Relaxed structures: amorphous SiO2/HfO2 with an oxide layer of 50% Ta and 50% Tm

Each slab has the added oxide between SiO2 below and HfO2 above. Learned potentials melted, quenched and relaxed it. DFT then relaxed only its middle, for up to 12 steps.

A slab (Hf24O112Si24Ta4Tm4), relaxed in r2SCAN:
168
Lattice="10.5 0 0 0 10.5 0 0 0 29" pbc="T T F"
O 6.931 1.698 5.004
O 6.355 4.455 5.233
O 7.755 9.486 5.228
O 8.863 3.273 5.353
O 6.727 7.056 5.503
Si 7.271 3.165 5.648
O 9.401 7.14 5.591
Si 6.895 0.259 5.805
O 0.881 2.665 5.841
O 5.298 10.439 5.808
O 4.234 6.1 5.918
Si 8.002 7.991 5.89
Si 5.842 5.8 6.049
O 1.516 6.285 6.057
O 3.029 1.208 6.426
O 3.01 3.944 6.448
Si 10.006 3.238 6.49
Si 2.876 5.554 6.642
Si 10.464 6.344 6.597
Si 2.219 2.569 6.76
O 10.113 4.796 6.936
Si 4.367 0.51 7.011
O 7.133 3.147 7.261
O 7.339 0.576 7.364
O 8.03 8.326 7.474
O 6.109 5.636 7.636
O 9.803 2.257 7.808
O 5.075 1.674 7.914
O 10.271 7.116 8.021
O 4.183 9.731 7.973
Si 6.678 1.872 8.131
O 2.779 5.827 8.241
O 1.797 2.549 8.34
Si 8.895 7.682 8.679
Si 0.357 2.076 9.037
Si 6.36 6.061 9.142
O 1.945 9.021 9.178
Si 3.478 9.291 9.345
O 0.429 0.512 9.374
O 7.76 6.813 9.404
O 4.922 6.842 9.494
O 9.584 8.793 9.637
O 7.055 1.801 9.652
Si 3.513 5.957 9.708
O 6.494 4.717 10.013
Si 0.501 9.524 9.988
O 10.346 2.883 10.335
O 3.976 4.55 10.368
O 4.254 9.471 10.691
O 2.647 6.803 10.77
Si 6.784 1.755 11.244
Si 5.397 4.379 11.169
O 0.826 9.388 11.504
O 5.626 2.843 11.58
O 6.261 0.283 11.691
O 0.326 6.217 11.717
O 6.221 8.097 11.843
O 8.185 2.111 11.888
Si 9.748 2.624 11.869
O 8.143 6.226 11.987
Si 5.375 9.463 11.955
Si 1.874 6.455 12.209
O 5.625 5.529 12.306
O 0.075 1.498 12.587
O 9.644 4.075 12.598
Si 9.565 5.681 12.576
Si 6.722 6.721 12.6
O 2.564 5.06 12.723
O 1.933 7.533 13.395
O 4.636 9.534 13.376
Tm 0.486 10.155 13.396
O 4.94 3.312 14.138
O 9.618 6.364 14.052
O 2.165 2.568 14.229
O 6.89 7.016 14.176
O 9.024 9.466 14.201
Ta 2.901 4.25 14.439
O 2.294 10.128 14.553
Si 3.873 9.84 14.784
O 3.914 5.848 15.219
O 1.479 5.05 15.301
Ta 8.761 7.559 15.266
O 7.208 1.329 15.362
O 4.378 0.74 15.469
O 10.407 0.847 15.482
Tm 2.103 7.095 15.489
Ta 5.529 2.464 15.618
Ta 8.659 0.183 15.684
Tm 2.076 1.381 15.91
O 3.892 8.645 15.894
Tm 5.854 6.049 15.991
O 6.724 3.913 16.116
O 10.468 8.097 16.094
O 7.579 9.011 16.115
O 3.715 3.209 16.284
O 7.944 6.479 16.452
O 8.992 10.33 17.614
O 2.068 10.17 17.681
O 5.587 2.316 17.823
O 5.563 7.527 17.785
O 2.067 7.59 17.789
O 1.814 2.32 17.916
O 9.031 2.456 17.915
O 5.397 4.922 17.935
O 5.528 10.082 17.925
O 1.993 4.841 18.017
O 9.121 4.899 17.98
Hf 7.347 3.748 18.143
Hf 0.335 8.856 18.1
Hf 3.816 8.964 18.064
Hf 7.227 8.913 18.192
Hf 3.719 3.745 18.276
O 9.048 7.89 18.305
Hf 0.252 3.774 18.392
Hf 1.991 0.98 19.429
Hf 5.537 1.019 19.407
Hf 9.009 1.093 19.398
Hf 2.046 6.32 19.464
Hf 5.487 6.313 19.47
Hf 8.999 6.296 19.483
O 0.231 10.417 19.498
O 7.251 5.187 19.611
O 3.731 10.422 19.584
O 7.336 10.422 19.606
O 3.76 2.429 19.833
O 7.245 2.463 19.842
O 0.276 5.205 19.822
O 3.755 5.196 19.793
O 3.789 7.746 19.794
O 0.235 2.455 19.936
O 0.461 7.746 19.855
O 7.138 7.695 19.904
O 2.016 1.322 21.561
O 5.519 1.323 21.56
O 9.014 1.317 21.558
O 2.01 6.571 21.558
O 5.517 6.573 21.556
O 9.02 6.566 21.556
O 2.017 3.847 21.749
O 5.516 3.849 21.747
O 2.017 9.097 21.75
O 5.516 9.099 21.747
O 9.018 9.094 21.749
O 9.016 3.842 21.753
Hf 0.267 2.729 22.041
Hf 3.766 2.732 22.042
Hf 7.265 2.729 22.043
Hf 0.266 7.977 22.043
Hf 3.765 7.983 22.039
Hf 7.265 7.981 22.037
Hf 2.017 0.064 23.142
Hf 5.517 0.065 23.141
Hf 9.016 0.063 23.141
Hf 2.016 5.315 23.14
Hf 5.516 5.316 23.138
Hf 9.016 5.314 23.141
O 0.264 1.354 23.513
O 3.766 1.357 23.512
O 7.267 1.356 23.517
O 0.264 6.605 23.517
O 3.764 6.607 23.509
O 7.266 6.608 23.509
O 0.268 4.164 23.567
O 3.767 4.166 23.567
O 7.263 4.167 23.567
O 0.267 9.413 23.569
O 3.767 9.415 23.569
O 7.265 9.415 23.564

A slab (Hf24O112Si24Ta4Tm4), relaxed in r2SCAN:
168
Lattice="10.5 0 0 0 10.5 0 0 0 30" pbc="T T F"
O 0.493 5.216 5.355
O 2.573 7.153 5.542
O 10.473 7.84 5.797
O 10.097 2.412 5.958
Si 1.056 6.641 5.98
O 5.292 7.533 6.062
O 3.752 9.564 6.095
O 7.954 8.522 6.208
Si 0.107 3.94 6.347
O 7.368 5.939 6.422
Si 3.743 7.962 6.395
O 5.491 1.182 6.561
Si 6.806 7.455 6.678
Si 9.496 8.738 6.75
O 10.063 10.273 6.685
O 2.925 1.389 6.833
Si 4.159 0.345 6.987
O 8.011 1.134 7.095
Si 9.605 1.288 7.066
O 1.523 3.655 7.051
O 6.892 3.44 7.215
O 9.396 4.462 7.284
Si 7.82 4.749 7.448
Si 6.64 1.864 7.492
O 1.114 6.364 7.572
Si 2.595 2.684 7.724
O 3.906 3.559 8.043
O 3.295 7.754 7.959
O 6.683 7.696 8.29
O 9.544 8.254 8.311
O 5.128 5.672 8.511
O 4.412 10.347 8.523
O 10.08 1.79 8.56
Si 2.109 6.927 8.704
O 7.615 5.301 8.966
O 0.93 10.138 9.048
O 6.284 1.548 9.057
O 2.072 2.208 9.16
Si 4.027 4.717 9.164
Si 6.416 6.373 9.174
Si 0.8 1.209 9.443
O 2.697 5.595 9.384
Si 0.085 8.806 9.475
Si 5.334 0.404 9.745
O 1.256 7.731 9.789
O 6.182 9.691 10.401
O 4.439 4.286 10.684
O 6.33 6.972 10.668
O 9.735 9.043 10.803
O 4.418 1.015 10.961
O 0.468 1.2 10.99
Si 6.352 8.428 11.398
O 10.389 3.688 11.78
Si 0.365 2.254 12.204
Si 3.933 4.654 12.217
Si 9.321 8.407 12.235
O 2.468 5.234 12.308
O 7.701 8.599 12.275
O 5.086 8.4 12.428
O 9.893 6.976 12.522
Ta 3.529 1.235 12.634
O 1.875 2.197 12.866
Tm 0.513 5.254 12.935
O 4.885 5.772 12.962
O 2.643 10.163 12.951
O 4.194 3.267 13.075
O 9.763 1.591 13.209
O 9.97 9.406 13.403
Si 4.877 7.265 13.572
Si 9.655 0.309 14.123
O 4.591 1.015 14.19
O 6.221 7.331 14.494
O 3.57 7.653 14.499
O 0.488 4.204 14.771
Tm 2.043 9.366 14.818
O 8.294 0.344 15.014
Tm 4.256 3.079 15.268
O 0.258 0.355 15.375
O 6.302 2.76 15.632
Tm 6.195 0.55 15.691
O 8.689 7.057 15.694
O 3.232 4.901 15.751
O 1.32 7.555 15.769
Si 0.266 3.811 16.284
Ta 3.16 6.61 16.326
Ta 6.876 7.173 16.257
O 9.328 2.936 16.458
O 4.927 6.895 16.738
O 2.994 9.765 16.671
O 4.362 1.489 16.775
O 6.533 9.081 16.774
Ta 9.37 0.506 16.884
O 6.96 5.277 16.864
Hf 10.217 7.227 16.894
O 1.281 2.777 17.044
Hf 7.495 3.343 17.091
O 0.193 5.227 17.154
O 9.516 9.229 17.168
O 7.612 1.116 17.393
Si 3.67 0.34 17.645
O 2.452 6.552 18.062
O 7.551 7.303 18.27
O 10.108 0.891 18.612
O 4.896 10.283 18.632
O 5.026 4.362 18.789
O 2.754 0.892 18.908
O 10.427 7.156 18.919
Hf 6.492 8.973 18.902
Hf 1.174 2.234 19.022
O 7.6 3.888 19.024
Hf 6.492 5.677 19.162
O 5.261 7.437 19.224
O 10.363 3.837 19.285
Hf 1.213 5.471 19.337
O 2.398 3.7 19.512
O 8.164 9.305 20.01
Hf 4.122 4.031 20.474
Hf 9.35 7.548 20.545
Hf 4.077 0.208 20.574
Hf 9.41 0.458 20.602
Hf 8.907 3.968 20.597
O 2.769 5.851 20.644
O 8.022 5.891 20.568
O 2.879 9.124 20.633
Hf 3.893 7.466 20.669
O 8.305 2.063 20.816
O 0.513 1.782 20.946
O 4.791 2.141 20.909
O 5.396 5.617 21.041
O 0.074 5.748 21.043
O 5.507 9.305 20.971
O 10.478 9.161 21.092
O 4.234 0.407 22.68
O 9.485 0.404 22.676
O 4.234 3.911 22.682
O 9.486 3.906 22.672
O 4.234 7.407 22.683
O 9.483 7.405 22.673
O 1.514 0.404 22.879
O 6.764 0.403 22.866
O 1.516 3.902 22.876
O 6.765 3.904 22.867
O 1.515 7.405 22.878
O 6.761 7.402 22.874
Hf 0.402 2.153 23.161
Hf 5.649 2.153 23.157
Hf 0.402 5.654 23.158
Hf 5.647 5.651 23.165
Hf 0.401 9.153 23.161
Hf 5.649 9.154 23.16
Hf 2.988 0.404 24.267
Hf 8.235 0.401 24.258
Hf 2.987 3.903 24.268
Hf 8.237 3.901 24.257
Hf 2.987 7.404 24.269
Hf 8.238 7.4 24.259
O 4.284 2.157 24.634
O 9.533 2.156 24.632
O 4.284 5.654 24.644
O 9.533 5.651 24.629
O 9.534 9.15 24.632
O 4.286 9.156 24.638
O 1.842 2.154 24.693
O 7.091 2.151 24.681
O 7.092 5.649 24.687
O 1.841 5.654 24.689
O 1.843 9.154 24.692
O 7.093 9.155 24.682

A slab (Hf24O112Si24Ta4Tm4), relaxed in r2SCAN:
168
Lattice="10.5 0 0 0 10.5 0 0 0 30" pbc="T T F"
O 1.396 0.926 5.481
O 4.021 1.155 5.523
O 2.792 8.955 5.528
O 6.609 2.054 5.677
O 0.823 3.657 5.787
Si 2.76 0.124 5.941
O 9.337 1.757 5.928
O 4.261 6.503 5.978
O 4.731 3.863 6.051
Si 0.438 2.083 6.171
Si 5.057 2.26 6.209
O 1.676 6.366 6.376
Si 2.963 7.455 6.359
O 9.622 5.495 6.588
Si 7.914 2.068 6.682
Si 0.707 5.04 6.725
Si 5.08 5.308 6.776
O 6.716 5.609 6.789
O 8.079 3.522 7.386
Si 8.201 5.135 7.358
O 2.84 0.066 7.561
O 0.707 1.94 7.753
O 5.08 1.998 7.822
O 3.342 8.028 7.836
O 7.493 1.018 7.872
O 5.368 9.921 8.135
O 1.086 4.467 8.237
O 4.499 5.243 8.306
Si 3.788 9.513 8.329
Si 6.01 0.874 8.551
O 8.447 5.785 8.815
Si 0.792 3.009 8.956
O 6.131 6.979 9.471
O 9.835 2.9 9.648
Si 4.749 6.21 9.584
O 8.54 8.296 9.664
Si 7.787 6.87 9.825
O 0.708 9.056 9.767
O 3.428 9.438 9.876
O 6.161 1.057 10.118
O 1.849 2.67 10.097
O 9.247 0.335 10.241
Si 9.685 9.272 10.367
Si 2.033 9.314 10.717
Si 9.373 1.863 10.809
O 3.85 6.218 10.857
O 3.945 1.834 11.006
O 7.773 6.201 11.259
O 1.848 0.261 11.372
Si 2.389 1.792 11.368
O 8.018 2.514 11.363
Si 5.331 1.23 11.508
O 2.269 8.098 11.736
O 9.814 8.795 11.877
O 10.357 1.904 12.056
Si 3.121 6.879 12.391
O 5.333 10.435 12.405
O 5.888 2.4 12.595
Si 7.467 2.852 12.841
Si 8.003 5.952 12.849
O 2.151 2.373 12.854
O 7.618 4.415 13.168
O 9.467 6.447 13.243
O 4.443 7.441 13.154
O 2.233 5.919 13.254
Si 0.605 2.409 13.426
O 6.964 6.902 13.636
Ta 9.887 8.373 13.748
O 7.893 1.872 14.05
O 0.195 3.827 13.954
O 8.706 9.65 14.224
Tm 5.932 0.71 14.284
Si 5.588 7.453 14.293
O 1.025 9.148 14.256
O 0.214 1.285 14.529
O 5.959 8.985 14.807
Tm 0.891 5.429 15.063
O 10.25 7.346 15.432
Ta 9.177 0.837 15.556
O 4.344 1.149 15.566
O 5.346 6.627 15.64
O 2.408 7.155 15.842
O 7.242 0.292 16.044
Ta 1.22 8.517 16.122
Si 6.64 9.306 16.327
O 8.927 4.908 16.646
O 9.954 9.962 16.613
O 7.806 8.273 16.75
O 9.141 2.191 16.755
O 2.04 4.638 16.785
Tm 7.157 6.01 16.955
O 2.384 9.765 17.036
Tm 3.787 5.876 17.071
Ta 3.657 0.829 17.237
O 5.548 4.577 17.293
O 5.35 9.482 17.269
O 2.264 1.994 17.449
O 0.616 7.961 17.924
Hf 9.05 3.689 18.183
Hf 9.146 8.946 18.377
O 4.699 1.901 18.478
Hf 1.818 3.668 18.635
O 6.592 7.239 18.689
O 3.714 7.512 18.738
O 0.21 4.975 18.817
O 7.51 4.92 18.923
O 7.5 2.449 19.044
O 3.62 4.724 19.027
O -0.001 2.531 19.132
Hf 5.753 3.683 19.103
O 7.437 9.866 19.097
O 3.715 10.182 19.08
Hf 1.994 9.002 19.19
O 0.196 10.069 19.188
Hf 5.459 8.828 19.28
O 9.119 7.5 19.808
O 2.277 2.313 20.221
Hf 7.206 0.998 20.401
Hf 0.187 6.164 20.429
Hf 3.672 6.269 20.445
Hf 7.251 6.34 20.403
Hf 0.428 1.112 20.457
Hf 3.91 1.222 20.494
O 1.828 7.517 20.474
O 5.541 2.354 20.78
O 5.573 5.043 20.75
O 5.376 7.549 20.832
O 1.94 5.059 20.937
O 2.041 10.316 20.928
O 5.55 10.272 20.87
O 9.039 0.451 20.977
O 8.986 5.192 21.015
O 0.258 1.029 22.58
O 3.768 1.029 22.582
O 7.258 1.03 22.583
O 0.262 6.28 22.579
O 3.766 6.278 22.581
O 7.26 6.28 22.581
O 0.262 3.749 22.769
O 3.764 3.748 22.771
O 7.266 3.749 22.773
O 0.258 9 22.783
O 3.762 8.999 22.78
O 7.256 8.998 22.782
Hf 2.014 4.863 23.058
Hf 5.515 4.866 23.058
Hf 9.014 4.864 23.059
Hf 2.01 10.111 23.064
Hf 5.51 10.116 23.069
Hf 9.007 10.112 23.066
Hf 0.26 2.276 24.163
Hf 3.762 2.277 24.165
Hf 7.262 2.278 24.166
Hf 0.259 7.523 24.169
Hf 3.76 7.524 24.169
Hf 7.257 7.524 24.17
O 2.01 0.977 24.536
O 5.511 0.981 24.545
O 9.008 0.978 24.539
O 2.01 6.224 24.535
O 5.511 6.226 24.539
O 9.011 6.226 24.538
O 2.011 3.419 24.582
O 5.513 3.424 24.584
O 9.015 3.422 24.588
O 2.01 8.667 24.592
O 5.507 8.671 24.598
O 9.006 8.668 24.593

A slab (Hf24O112Si24Ta4Tm4), relaxed in r2SCAN:
168
Lattice="10.5 0 0 0 10.5 0 0 0 29" pbc="T T F"
O 1.267 0.123 5.005
O 0.49 7.967 5.11
O 6.557 0.323 5.2
O 2.345 2.781 5.177
O 9.202 10.196 5.246
O 3.813 0.568 5.317
O 9.549 5.747 5.498
Si 2.338 1.19 5.635
O 5.148 8.707 5.606
Si 0.176 9.542 5.578
O 1.743 5.409 5.663
O 7.135 4.186 5.823
O 4.388 4.452 5.891
Si 0.481 6.482 5.896
O 7.004 6.656 5.919
Si 5.132 10.328 5.863
Si 2.765 4.144 6.033
Si 7.849 10.387 6.131
Si 8.097 5.47 6.199
Si 6.256 7.944 6.538
Si 5.749 4.013 6.714
O 7.51 8.94 6.802
O 1.971 1.234 7.218
O 0.181 9.492 7.192
O 5.652 2.505 7.268
O 7.8 0.941 7.392
O 5.297 0.058 7.488
O 0.517 6.892 7.47
O 2.685 3.723 7.603
O 8.501 5.274 7.774
O 5.387 7.601 7.868
Si 6.307 1.23 8.04
O 5.978 4.854 8.104
Si 2.272 2.344 8.348
Si 0.326 8.301 8.26
Si 5.621 6.297 8.88
O 1.712 8.688 9.016
O 0.97 2.083 9.304
O 3.558 2.237 9.345
O 9.648 8.368 9.334
Si 8.275 5.273 9.391
O 6.418 1.262 9.618
O 7.02 6.276 9.707
O 4.359 6.393 9.879
O 8.251 3.802 10.088
O 9.486 5.984 10.219
O 3.38 10.421 10.301
Si 2.197 9.345 10.389
Si 9.414 7.514 10.697
Si 0.799 1.509 10.82
Si 3.518 1.477 10.773
O 0.902 10.291 11.034
Si 6.322 1.158 11.223
O 9.927 2.083 11.347
Si 3.828 6.91 11.346
O 2.728 8.137 11.282
O 8.051 8.063 11.324
Si 8.646 3.109 11.53
O 2.177 1.913 11.583
O 4.841 1.653 11.652
O 6.513 10.152 11.742
O 0.086 7.765 11.819
O 7.405 2.106 11.906
O 2.987 5.672 11.971
O 4.996 7.414 12.293
Si 7.647 9.205 12.387
O 9.003 10.119 12.685
O 8.813 3.973 12.843
Ta 0.139 9.195 13.054
O 3.54 3.553 13.483
Si 2.972 5.042 13.456
O 7.196 8.506 13.746
O 1.648 9.547 14.046
O 1.612 5.363 14.326
Tm 5.2 7.691 14.325
O 3.959 5.908 14.531
O 9.944 8.497 14.627
Tm 8.487 2.92 14.657
O 10.255 1.841 14.833
O 6.555 1.729 15.065
Tm 4.42 2.793 15.209
O 6.591 6.667 15.654
O 5.834 9.412 15.675
Tm 8.003 8.423 15.788
O 5.776 4.157 15.913
O 2.471 3.515 16.105
Hf 2.54 5.574 16.094
Hf 1.022 8.994 16.085
O 2.485 7.703 16.247
O 9.258 3.922 16.348
O 1.601 0.387 16.424
Hf 0.827 2.237 16.38
Ta 6.272 0.491 16.468
O 8.281 0.077 16.648
Si 5.917 5.564 16.647
O 4.503 1.191 16.841
O 9.843 8.001 17.025
O 4.419 6.066 17.185
O 7.192 8.038 17.905
O 9.89 2.01 17.953
O 6.899 5.296 17.975
O 1.851 5.886 18.064
O 7.314 2.304 18.2
Hf 8.686 3.921 18.217
O 2.047 2.114 18.26
O 1.713 9.154 18.27
Hf 3.181 0.442 18.382
O 9.571 5.767 18.431
O 4.345 9.174 18.35
O 6.612 10.444 18.352
Hf 3.217 7.489 18.475
Ta 8.58 0.683 18.65
Ta 8.877 7.485 18.676
O 9.233 9.4 18.967
Hf 6.058 8.871 19.509
O 4.596 0.973 19.676
O 4.925 3.91 19.737
O 10.159 3.864 19.686
O 4.923 7.156 19.657
Hf 0.836 5.618 19.809
Hf 0.949 2.341 19.867
Hf 6.029 2.252 19.882
Hf 6.035 5.453 19.885
O 10.125 0.734 20.041
Hf 0.608 9.4 19.97
O 10.253 7.481 20.099
O 2.133 0.379 20.262
O 7.569 0.738 20.343
O 7.514 4.03 20.261
O 2.273 7.406 20.252
O 7.508 7.425 20.252
O 2.072 4.05 20.364
O 1.078 2.239 21.942
O 6.325 2.245 21.948
O 1.07 5.743 21.946
O 6.322 5.739 21.933
O 1.071 9.234 21.948
O 6.325 9.235 21.941
O 3.602 2.237 22.141
O 8.851 2.242 22.136
O 3.596 5.739 22.134
O 8.849 5.742 22.145
O 3.599 9.237 22.136
O 8.85 9.243 22.149
Hf 2.487 0.488 22.427
Hf 7.738 0.492 22.431
Hf 2.486 3.988 22.425
Hf 7.735 3.992 22.426
Hf 2.481 7.489 22.43
Hf 7.737 7.491 22.426
Hf 5.071 2.239 23.53
Hf 10.322 2.241 23.525
Hf 5.072 5.738 23.518
Hf 10.32 5.74 23.533
Hf 5.071 9.236 23.523
Hf 10.323 9.24 23.535
O 1.115 0.49 23.898
O 6.364 0.488 23.899
O 1.115 3.992 23.898
O 6.365 3.995 23.898
O 1.114 7.491 23.908
O 6.364 7.485 23.894
O 3.924 0.487 23.954
O 9.175 0.497 23.959
O 3.924 3.99 23.951
O 9.173 3.989 23.955
O 3.924 7.488 23.95
O 9.172 7.492 23.96

A slab (Hf24O112Si24Ta4Tm4), relaxed in r2SCAN:
168
Lattice="10.5 0 0 0 10.5 0 0 0 30" pbc="T T F"
O 7.506 3.908 5.384
O 5.923 6.235 5.574
O 10.264 2.8 5.661
Si 6.281 4.722 6.145
Si 8.931 3.667 6.17
O 4.933 3.802 6.217
O 3.517 6.931 6.202
O 5.306 8.948 6.215
O 1.143 0.468 6.291
O 2.437 2.69 6.298
Si 5.055 7.336 6.439
O 4.754 1.205 6.509
O 9.44 5.187 6.48
Si 0.943 2.064 6.577
O 1.452 8.335 6.697
Si 3.985 2.627 6.846
O 1.377 5.684 7.022
Si 2.263 7.018 7.206
Si 4.836 10.209 7.174
Si 1.723 9.815 7.276
O 8.547 2.899 7.553
O 6.855 5.044 7.634
O 3.308 9.922 7.601
Si 10.419 5.594 7.701
O 5.298 7.05 8.026
O 0.447 2.175 8.146
O 3.798 2.827 8.45
O 10.167 6.987 8.477
O 5.816 10.239 8.48
Si 6.586 6.3 8.618
Si 9.658 3 8.731
O 7.691 7.498 8.684
O 1.031 9.946 8.698
O 2.628 7.058 8.786
O 10.247 4.505 8.883
Si 9.065 7.613 9.521
Si 3.265 2.715 9.92
O 9.419 9.178 9.904
O 9.101 2.162 9.982
O 6.389 5.684 10.139
Si 0.417 9.694 10.109
Si 2.638 7.567 10.293
O 1.73 2.691 10.495
O 3.929 1.395 10.564
O 3.857 4.107 10.556
O 6.468 2.075 10.739
O 1.288 8.379 10.725
O 3.916 8.41 10.752
O 9.191 6.884 10.944
Si 7.995 2.38 11.127
O 0.615 0.387 11.158
O 2.431 6.274 11.432
Si 5.238 1.37 11.485
O 8.213 3.941 11.496
O 6.426 7.891 11.47
Si 6.344 6.277 11.636
Si 1.153 1.79 11.73
Si 3.525 5.039 11.769
Si 5.125 8.788 11.769
O 5.498 10.346 11.978
O 4.81 5.901 12.246
O 8.284 1.433 12.436
Tm 0.196 7.143 12.381
O 0.048 2.569 12.615
O 2.352 1.584 12.811
O 4.855 2.228 12.853
Si 8.503 4.745 12.89
O 7.235 5.786 12.894
O 3.073 4.218 13.122
O 9.873 5.482 13.162
O 4.699 8.377 13.285
O 0.516 9.167 13.381
Si 9.234 2.197 13.515
Si 3.409 2.595 13.51
O 8.456 3.534 14.001
Tm 3.53 6.839 14.242
O 1.369 6.99 14.53
O 9.647 1.335 14.802
Tm 5.185 9.732 14.937
Ta 1.164 8.816 15.015
O 3.322 2.345 15.087
O 3.099 8.766 15.11
O 6.285 1.071 15.274
O 4.872 6.109 15.682
O 6.686 8.437 15.864
O 1.492 0.218 16.088
O 10.076 9.178 16.148
Ta 10.228 0.966 16.561
Ta 6.227 6.786 16.749
Hf 3.096 1.447 16.839
O 7.681 3.228 16.824
O 4.315 10.353 16.796
Ta 6.653 1.681 16.938
O 7.97 6.228 17.02
O 8.313 0.531 17.099
O 0.538 2.541 17.123
O 4.906 2.545 17.332
Tm 8.436 8.847 17.505
O 5.961 8.003 18.236
Hf 8.079 4.399 18.438
O 5.987 5.435 18.392
O 10.362 0.235 18.495
O 6.137 0.337 18.497
O 2.726 2.724 18.492
O 9.968 5.324 18.534
O 10.143 8.031 18.527
O 2.825 8.104 18.544
O 2.743 0.166 18.68
O 2.796 5.173 18.691
Hf 4.49 9.405 18.788
Hf 0.949 3.947 18.938
Hf 4.511 3.935 18.914
Hf 1.17 9.164 19.085
O 6.668 3.039 19.248
O 9.389 2.97 19.205
O 8.005 7.792 19.929
Hf 2.865 6.637 20.119
Hf 6.308 6.749 20.123
Hf 9.794 6.698 20.066
Hf 9.869 1.313 20.156
Hf 6.239 1.378 20.215
Hf 2.763 1.459 20.227
O 4.587 7.863 20.316
O 1.07 2.553 20.407
O 4.451 2.57 20.389
O 8.006 5.3 20.448
O 1.133 7.774 20.523
O 4.554 0.03 20.569
O 8.067 0.483 20.596
O 1.033 5.251 20.589
O 4.583 5.281 20.599
O 1.081 0.008 20.683
O 2.81 1.22 22.28
O 6.311 1.224 22.28
O 9.811 1.219 22.282
O 2.809 6.467 22.265
O 6.307 6.471 22.264
O 9.813 6.468 22.268
O 2.81 3.938 22.465
O 6.312 3.943 22.467
O 9.814 3.938 22.463
O 2.809 9.193 22.472
O 6.312 9.196 22.475
O 9.81 9.192 22.471
Hf 1.062 5.055 22.746
Hf 4.56 5.054 22.746
Hf 8.064 5.054 22.744
Hf 1.06 10.307 22.763
Hf 4.56 10.307 22.763
Hf 8.062 10.308 22.765
Hf 2.811 2.47 23.863
Hf 6.312 2.472 23.862
Hf 9.813 2.472 23.862
Hf 2.809 7.713 23.854
Hf 6.31 7.714 23.854
Hf 9.81 7.716 23.855
O 1.064 1.173 24.239
O 4.562 1.172 24.238
O 8.062 1.175 24.239
O 1.064 6.418 24.223
O 4.559 6.417 24.222
O 8.059 6.42 24.218
O 1.061 3.617 24.281
O 4.56 3.615 24.279
O 8.064 3.617 24.277
O 1.058 8.86 24.285
O 4.559 8.858 24.283
O 8.061 8.86 24.287
